Relaxed structures from a DFT study of Sb on Te's site at the perfect screw dislocation in CdTe (F-43m)

They can include metastable forms and reference structures, such as a clean host or a free molecule. Learned potentials proposed many of the starting structures, and made any amorphous part.

The defect in the perfect supercell (Cd288SbTe287, charge -1), relaxed in r2SCAN:
576
Lattice="24.0947 -22.7167 0 24.0947 22.7167 0 0 0 18.5481" pbc="T T T"
Te 24.108 -19.854 0.016
Cd 26.789 -18.912 0.009
Te 18.745 -16.052 0.014
Te 26.779 -16.076 0.003
Cd 21.427 -15.118 0.011
Te 13.383 -12.293 0.009
Te 21.423 -12.284 0.004
Cd 16.061 -11.348 0.006
Te 16.061 -8.511 0.004
Cd 10.706 -7.57 0.009
Cd 18.739 -7.569 -0.001
Te 10.704 -4.732 0.007
Cd 5.368 -3.783 0.015
Cd 13.384 -3.789 0.003
Te 13.383 -0.951 0
Te 5.349 -0.945 0.008
Cd 0.049 0.032 0.028
Cd 8.03 0.001 0.003
Te 8.028 2.84 0
Te 40.151 2.939 0.041
Cd 42.848 3.834 0.025
Te 34.802 6.635 0.001
Cd 29.445 7.574 -0.002
Cd 37.476 7.588 0.009
Te 29.446 10.413 0.007
Cd 24.087 11.349 0.006
Cd 32.123 11.361 0.007
Te 24.08 14.195 0.009
Te 32.122 14.2 0.013
Cd 18.726 15.095 0.012
Cd 26.765 15.136 0.012
Te 26.783 17.978 0.035
Te 45.548 -0.904 0.059
Cd 40.197 0.13 0.088
Cd 21.491 18.996 0.108
Te 42.95 -4.758 0.212
Cd 37.27 -3.563 0.429
Cd 22.765 -18.911 2.335
Te 22.76 -16.076 2.326
Te 30.788 -16.087 2.316
Cd 17.401 -15.119 2.334
Cd 25.439 -15.133 2.321
Te 17.401 -12.285 2.327
Te 25.438 -12.296 2.316
Te 33.462 -12.307 2.304
Cd 12.044 -11.351 2.328
Cd 28.115 -11.353 2.31
Cd 20.08 -11.345 2.323
Te 12.043 -8.513 2.328
Te 20.08 -8.509 2.318
Te 28.12 -8.513 2.302
Te 36.137 -8.536 2.307
Cd 38.818 -7.652 2.27
Cd 14.722 -7.569 2.324
Cd 22.758 -7.569 2.311
Cd 30.798 -7.576 2.292
Te 38.902 -4.779 2.303
Te 6.693 -4.732 2.335
Te 14.723 -4.731 2.321
Te 22.758 -4.731 2.306
Te 30.79 -4.734 2.286
Cd 9.371 -3.784 2.327
Cd 17.402 -3.79 2.316
Cd 25.431 -3.781 2.296
Cd 33.457 -3.794 2.271
Te 17.402 -0.952 2.314
Te 33.478 -0.951 2.287
Te 1.355 -0.94 2.346
Te 9.367 -0.946 2.321
Te 25.431 -0.943 2.303
Cd 4.034 0.01 2.334
Cd 12.046 -0.002 2.317
Cd 20.08 -0.011 2.309
Cd 28.104 0.005 2.299
Cd 36.134 0.047 2.305
Te 4.021 2.847 2.327
Te 12.045 2.837 2.313
Te 20.083 2.827 2.309
Te 28.108 2.843 2.307
Te 36.136 2.872 2.318
Te 44.177 2.866 2.339
Cd 6.699 3.791 2.321
Cd 14.723 3.778 2.309
Cd 22.755 3.785 2.308
Cd 30.781 3.794 2.309
Te 14.722 6.618 2.305
Te 22.754 6.626 2.309
Te 30.785 6.631 2.317
Te 38.813 6.667 2.34
Cd 17.402 7.55 2.306
Cd 9.371 7.569 2.31
Cd 25.43 7.57 2.316
Cd 33.46 7.581 2.319
Te 17.409 10.391 2.302
Te 25.429 10.412 2.323
Te 33.462 10.418 2.326
Cd 12.049 11.333 2.302
Cd 20.082 11.344 2.323
Cd 28.107 11.356 2.326
Te 20.084 14.19 2.332
Te 28.102 14.197 2.332
Cd 22.761 15.134 2.34
Cd 30.782 15.145 2.329
Te 41.507 -0.92 2.368
Cd 44.185 0.037 2.374
Cd 38.804 3.84 2.371
Te 22.803 17.978 2.391
Cd 25.474 18.941 2.363
Cd 41.567 -3.747 2.471
Cd 26.776 -18.924 4.644
Te 18.737 -16.076 4.649
Te 26.771 -16.087 4.64
Cd 21.417 -15.134 4.644
Cd 29.449 -15.142 4.634
Te 21.416 -12.298 4.639
Te 29.447 -12.304 4.629
Cd 24.094 -11.354 4.633
Cd 32.125 -11.364 4.624
Cd 16.061 -11.347 4.647
Te 16.062 -8.511 4.643
Te 24.095 -8.516 4.628
Te 32.122 -8.522 4.617
Cd 10.702 -7.569 4.646
Cd 18.741 -7.569 4.638
Cd 26.771 -7.572 4.619
Cd 34.792 -7.574 4.622
Te 10.706 -4.731 4.646
Te 18.743 -4.732 4.634
Te 26.765 -4.732 4.614
Te 34.81 -4.732 4.585
Cd 13.385 -3.787 4.639
Cd 21.423 -3.792 4.629
Cd 29.434 -3.782 4.601
Cd 37.488 -3.793 4.587
Te 21.422 -0.954 4.625
Te 37.477 -0.951 4.602
Te 13.383 -0.948 4.636
Te 29.45 -0.945 4.612
Cd 8.038 0.002 4.643
Cd 16.061 -0.007 4.631
Cd 24.094 0.001 4.625
Cd 32.125 0.002 4.606
Te 8.032 2.84 4.639
Te 16.062 2.832 4.627
Te 24.094 2.841 4.627
Te 32.121 2.84 4.623
Cd 10.71 3.783 4.633
Cd 18.741 3.77 4.624
Cd 26.77 3.786 4.628
Cd 34.786 3.807 4.639
Te 10.707 6.622 4.629
Te 18.745 6.609 4.621
Te 26.77 6.626 4.634
Te 34.797 6.641 4.641
Cd 13.386 7.559 4.625
Cd 21.418 7.563 4.631
Cd 29.445 7.573 4.638
Te 13.387 10.401 4.622
Te 21.418 10.405 4.641
Te 29.445 10.413 4.644
Cd 16.066 11.337 4.614
Cd 24.095 11.351 4.645
Cd 32.121 11.361 4.644
Te 16.068 14.182 4.602
Te 32.118 14.2 4.649
Cd 18.743 15.127 4.65
Te 24.096 -19.87 4.65
Te 13.381 -12.287 4.651
Cd 5.368 -3.783 4.659
Te 5.36 -0.945 4.652
Te 45.521 -0.946 4.67
Cd 0.009 0.012 4.658
Cd 40.143 0.019 4.684
Te 40.155 2.853 4.663
Cd 42.831 3.807 4.658
Cd 37.471 7.595 4.662
Te 24.095 14.194 4.66
Cd 26.774 15.14 4.656
Te 26.786 17.981 4.68
Cd 21.437 18.933 4.69
Te 42.858 -4.745 4.763
Te 33.459 -12.312 6.943
Cd 28.103 -11.361 6.946
Te 28.098 -8.523 6.941
Te 36.133 -8.531 6.929
Cd 22.759 -7.573 6.95
Cd 30.771 -7.579 6.931
Cd 38.808 -7.596 6.914
Te 38.825 -4.752 6.881
Te 22.763 -4.735 6.947
Te 30.759 -4.739 6.918
Cd 25.439 -3.788 6.944
Cd 33.421 -3.782 6.885
Te 17.401 -0.952 6.948
Te 25.436 -0.948 6.941
Te 33.458 -0.946 6.924
Cd 20.081 -0.015 6.943
Cd 28.112 -0.003 6.936
Cd 36.127 0.016 6.916
Te 20.085 2.822 6.937
Te 28.109 2.836 6.944
Te 36.136 2.85 6.945
Cd 14.724 3.773 6.947
Cd 22.756 3.786 6.947
Cd 30.784 3.784 6.947
Te 14.723 6.612 6.943
Cd 17.401 7.548 6.935
Cd 9.367 7.564 6.947
Te 17.405 10.388 6.928
Cd 12.041 11.343 6.937
Cd 22.753 -18.923 6.965
Te 22.751 -16.087 6.962
Te 30.783 -16.093 6.952
Cd 17.397 -15.133 6.969
Cd 25.429 -15.143 6.956
Te 17.4 -12.297 6.964
Te 25.427 -12.305 6.952
Cd 20.078 -11.353 6.959
Cd 12.04 -11.347 6.969
Te 12.042 -8.511 6.965
Te 20.081 -8.516 6.955
Cd 14.721 -7.569 6.961
Te 6.695 -4.735 6.977
Te 14.723 -4.731 6.958
Cd 9.373 -3.787 6.966
Cd 17.402 -3.79 6.952
Te 1.339 -0.946 6.976
Te 9.367 -0.948 6.963
Te 41.49 -0.947 6.99
Cd 4.019 0.002 6.967
Cd 12.046 -0.005 6.955
Cd 44.162 0.015 6.969
Te 4.013 2.84 6.963
Te 12.045 2.834 6.951
Te 44.168 2.848 6.972
Cd 6.692 3.785 6.956
Cd 38.812 3.796 6.981
Te 22.754 6.627 6.953
Te 30.784 6.623 6.954
Te 38.816 6.633 6.971
Cd 25.431 7.569 6.954
Cd 33.456 7.58 6.961
Te 25.43 10.41 6.965
Te 33.459 10.417 6.964
Cd 20.077 11.342 6.96
Cd 28.108 11.354 6.965
Te 20.076 14.187 6.973
Te 28.103 14.195 6.977
Cd 22.75 15.135 6.975
Cd 30.783 15.142 6.97
Te 22.754 17.979 7.014
Cd 25.432 18.934 6.986
Cd 41.487 -3.782 7.06
Cd 37.363 -3.76 9.088
Te 32.102 -8.532 9.249
Cd 34.775 -7.589 9.239
Te 34.727 -4.748 9.207
Te 37.461 -0.935 9.233
Te 18.752 6.59 9.24
Cd 16.056 11.32 9.242
Te 16.059 14.159 9.216
Te 24.088 -19.874 9.285
Cd 26.769 -18.929 9.279
Te 18.736 -16.086 9.285
Te 26.763 -16.093 9.275
Cd 29.441 -15.15 9.269
Cd 21.414 -15.139 9.28
Te 13.382 -12.298 9.283
Te 21.416 -12.302 9.277
Te 29.435 -12.312 9.264
Cd 16.059 -11.351 9.281
Cd 24.094 -11.357 9.273
Cd 32.111 -11.371 9.258
Te 16.062 -8.514 9.278
Te 24.096 -8.519 9.27
Cd 10.705 -7.57 9.284
Cd 18.74 -7.571 9.273
Cd 26.772 -7.572 9.266
Te 10.706 -4.733 9.285
Te 18.742 -4.734 9.27
Te 26.78 -4.733 9.262
Cd 5.357 -3.787 9.292
Cd 13.385 -3.79 9.277
Cd 21.421 -3.792 9.265
Cd 29.459 -3.791 9.262
Te 13.383 -0.952 9.273
Te 21.42 -0.954 9.263
Te 29.449 -0.951 9.256
Te 5.346 -0.95 9.288
Te 45.509 -0.935 9.287
Cd 0.007 0.009 9.29
Cd 8.027 -0.004 9.28
Cd 16.062 -0.013 9.267
Cd 24.095 -0.003 9.259
Cd 32.122 -0.004 9.251
Cd 40.143 -0.004 9.306
Te 8.025 2.834 9.274
Te 16.062 2.825 9.263
Te 24.094 2.837 9.264
Te 32.125 2.835 9.264
Te 40.152 2.834 9.295
Cd 10.704 3.775 9.27
Cd 18.745 3.753 9.255
Cd 26.77 3.782 9.264
Cd 34.796 3.793 9.267
Cd 42.824 3.795 9.288
Te 10.702 6.614 9.265
Te 26.77 6.621 9.27
Te 34.799 6.63 9.275
Cd 13.381 7.55 9.261
Cd 21.414 7.575 9.272
Cd 29.446 7.569 9.273
Cd 37.474 7.583 9.285
Te 13.377 10.391 9.253
Te 21.407 10.419 9.289
Te 29.446 10.409 9.282
Cd 24.087 11.352 9.281
Cd 32.122 11.358 9.283
Te 24.076 14.197 9.304
Te 32.123 14.197 9.287
Cd 18.722 15.126 9.28
Cd 26.761 15.133 9.296
Te 26.771 17.975 9.297
Cd 21.368 18.956 9.287
Te 42.805 -4.745 9.387
Te 38.664 -4.803 11.358
Cd 38.771 -7.635 11.513
Te 17.419 10.336 11.53
Cd 22.747 -18.927 11.598
Te 22.75 -16.09 11.599
Te 30.773 -16.102 11.587
Cd 17.398 -15.132 11.6
Cd 25.429 -15.143 11.594
Te 17.4 -12.296 11.599
Te 25.432 -12.305 11.591
Te 33.442 -12.326 11.575
Cd 12.043 -11.353 11.601
Cd 20.078 -11.351 11.594
Cd 28.109 -11.358 11.586
Te 36.093 -8.556 11.554
Te 12.044 -8.516 11.601
Te 20.079 -8.514 11.592
Te 28.114 -8.519 11.583
Cd 14.723 -7.571 11.596
Cd 22.757 -7.571 11.587
Cd 30.791 -7.574 11.579
Te 6.685 -4.737 11.611
Te 14.724 -4.733 11.595
Te 22.761 -4.734 11.584
Te 30.808 -4.734 11.58
Cd 41.29 -3.851 11.62
Cd 9.365 -3.79 11.603
Cd 17.402 -3.791 11.589
Cd 25.437 -3.787 11.578
Cd 33.491 -3.794 11.584
Te 1.319 -0.956 11.616
Te 9.362 -0.952 11.598
Te 17.402 -0.953 11.586
Te 33.462 -0.953 11.571
Te 41.465 -1 11.622
Te 25.433 -0.947 11.579
Cd 4.005 -0.007 11.605
Cd 12.042 -0.012 11.591
Cd 20.08 -0.012 11.581
Cd 28.108 -0.002 11.574
Cd 36.127 0.012 11.558
Cd 44.117 0.001 11.562
Te 4.005 2.831 11.597
Te 12.039 2.826 11.588
Te 20.081 2.826 11.58
Te 28.11 2.837 11.582
Te 36.14 2.848 11.585
Te 44.161 2.835 11.608
Cd 6.685 3.776 11.591
Cd 14.719 3.762 11.581
Cd 22.753 3.782 11.581
Cd 30.784 3.787 11.58
Cd 38.812 3.803 11.604
Te 14.719 6.599 11.578
Te 22.753 6.623 11.586
Te 30.786 6.625 11.591
Te 38.816 6.637 11.602
Cd 17.41 7.501 11.558
Cd 9.356 7.553 11.58
Cd 25.431 7.564 11.588
Cd 33.461 7.575 11.594
Te 25.431 10.405 11.595
Te 33.462 10.413 11.6
Cd 12.025 11.323 11.567
Cd 20.059 11.374 11.605
Cd 28.108 11.35 11.601
Te 20.025 14.228 11.642
Te 28.106 14.192 11.608
Cd 22.727 15.089 11.634
Cd 30.785 15.14 11.604
Te 22.729 17.956 11.598
Cd 25.433 18.92 11.602
Cd 37.602 -3.811 13.789
Te 15.967 13.951 13.772
Cd 24.102 -22.676 13.927
Te 24.096 -19.851 13.922
Cd 26.784 -18.919 13.916
Te 18.739 -16.076 13.92
Te 26.774 -16.083 13.912
Cd 21.418 -15.131 13.915
Cd 29.452 -15.138 13.908
Te 13.383 -12.295 13.919
Te 21.418 -12.295 13.913
Te 29.454 -12.299 13.904
Cd 24.096 -11.352 13.908
Cd 32.132 -11.357 13.899
Cd 16.061 -11.35 13.916
Te 16.062 -8.513 13.915
Te 24.099 -8.514 13.905
Te 32.145 -8.515 13.894
Cd 10.706 -7.573 13.919
Cd 18.74 -7.57 13.91
Cd 26.776 -7.569 13.9
Cd 34.821 -7.568 13.894
Te 10.705 -4.735 13.919
Te 18.742 -4.732 13.908
Te 26.779 -4.73 13.898
Te 34.891 -4.724 13.882
Cd 5.344 -3.791 13.925
Cd 13.384 -3.791 13.913
Cd 21.42 -3.79 13.901
Cd 29.455 -3.788 13.889
Te 5.341 -0.954 13.921
Te 13.382 -0.953 13.91
Te 21.419 -0.952 13.901
Te 37.47 -0.962 13.866
Te 29.447 -0.948 13.893
Te 45.474 -0.867 13.935
Cd 8.023 -0.012 13.916
Cd 16.061 -0.012 13.904
Cd 24.093 0 13.897
Cd 32.116 0.009 13.878
Cd 40.117 0.019 13.898
Te 8.014 2.825 13.912
Te 16.06 2.826 13.902
Te 24.093 2.839 13.9
Te 32.126 2.845 13.901
Te 40.157 2.854 13.923
Cd 10.694 3.756 13.908
Cd 18.74 3.762 13.899
Cd 26.769 3.784 13.899
Cd 34.799 3.797 13.901
Cd 42.832 3.807 13.921
Te 10.678 6.592 13.902
Te 18.741 6.601 13.896
Te 26.77 6.624 13.908
Te 34.802 6.633 13.913
Cd 13.357 7.503 13.899
Cd 21.409 7.566 13.902
Cd 29.446 7.569 13.909
Cd 37.475 7.587 13.918
Te 13.331 10.337 13.887
Te 21.407 10.411 13.91
Te 29.447 10.409 13.918
Cd 16.037 11.133 13.855
Cd 24.09 11.331 13.916
Cd 32.124 11.358 13.918
Te 24.099 14.179 13.929
Te 32.122 14.197 13.923
Cd 18.537 15.066 13.917
Cd 26.78 15.139 13.927
Te 26.751 17.98 13.934
Cd 21.927 19.139 13.977
Te 41.979 -4.864 14.216
Sb 39.434 -4.889 15.628
Cd 38.942 -7.614 16.102
Cd 33.481 -3.761 16.137
Cd 36.111 0.017 16.148
Cd 22.786 -18.884 16.249
Te 22.767 -16.055 16.238
Te 30.788 -16.086 16.226
Cd 17.401 -15.127 16.238
Cd 25.449 -15.123 16.232
Te 17.402 -12.291 16.236
Te 25.442 -12.288 16.227
Te 33.48 -12.294 16.215
Cd 12.044 -11.351 16.238
Cd 20.08 -11.348 16.232
Cd 28.12 -11.347 16.221
Te 12.044 -8.514 16.238
Te 20.081 -8.511 16.229
Te 28.122 -8.508 16.218
Te 36.221 -8.495 16.19
Cd 14.722 -7.57 16.233
Cd 22.759 -7.569 16.223
Cd 30.799 -7.57 16.205
Te 6.687 -4.736 16.24
Te 14.722 -4.732 16.232
Te 22.76 -4.731 16.22
Te 30.815 -4.728 16.204
Cd 9.367 -3.79 16.236
Cd 17.401 -3.789 16.225
Cd 25.435 -3.783 16.213
Te 1.326 -0.951 16.24
Te 9.364 -0.952 16.234
Te 17.4 -0.952 16.224
Te 25.433 -0.944 16.216
Te 33.453 -0.933 16.209
Cd 4.012 0.002 16.238
Cd 12.044 -0.011 16.229
Cd 20.078 -0.01 16.219
Cd 28.107 0.004 16.209
Te 4.013 2.841 16.236
Te 12.041 2.827 16.226
Te 20.08 2.828 16.219
Te 28.109 2.842 16.219
Te 36.144 2.849 16.222
Te 44.196 2.91 16.25
Cd 6.693 3.79 16.231
Cd 14.722 3.764 16.223
Cd 22.753 3.785 16.218
Cd 30.782 3.79 16.218
Cd 38.814 3.812 16.233
Te 14.72 6.602 16.218
Te 22.752 6.625 16.221
Te 30.786 6.628 16.229
Te 38.817 6.645 16.238
Cd 17.404 7.526 16.222
Cd 9.372 7.58 16.222
Cd 25.43 7.565 16.226
Cd 33.46 7.579 16.23
Te 17.402 10.364 16.213
Te 25.43 10.407 16.237
Te 33.462 10.416 16.237
Cd 12.065 11.376 16.207
Cd 20.061 11.36 16.222
Cd 28.108 11.352 16.236
Te 20.024 14.209 16.201
Te 28.108 14.194 16.245
Cd 22.723 15.075 16.228
Cd 30.787 15.142 16.242
Te 41.524 -0.734 16.287
Cd 44.236 0.09 16.321
Te 22.759 17.944 16.327
Cd 25.456 18.924 16.276
Cd 41.396 -3.421 16.912
Cd 29.458 -15.133 18.545
Te 29.458 -12.294 18.54
Cd 32.135 -11.353 18.53
Cd 24.102 -11.346 18.546
Te 24.102 -8.509 18.541
Te 32.153 -8.508 18.522
Cd 26.778 -7.564 18.535
Cd 34.849 -7.627 18.506
Te 34.815 -4.755 18.477
Te 18.74 -4.731 18.544
Te 26.782 -4.726 18.529
Cd 21.417 -3.788 18.537
Cd 29.456 -3.779 18.514
Te 21.418 -0.95 18.537
Te 29.448 -0.942 18.529
Te 37.512 -0.85 18.501
Cd 16.062 -0.011 18.543
Cd 24.092 0.002 18.533
Cd 32.116 0.013 18.536
Te 16.062 2.828 18.542
Te 24.093 2.841 18.536
Te 32.124 2.847 18.538
Cd 10.707 3.782 18.542
Cd 18.742 3.764 18.539
Cd 26.768 3.787 18.537
Cd 34.796 3.8 18.537
Te 10.704 6.622 18.538
Te 18.745 6.603 18.541
Te 26.77 6.626 18.545
Cd 13.383 7.558 18.532
Cd 21.414 7.571 18.538
Te 13.383 10.4 18.527
Te 21.407 10.415 18.539
Cd 16.066 11.314 18.529
Te 16.064 14.155 18.501
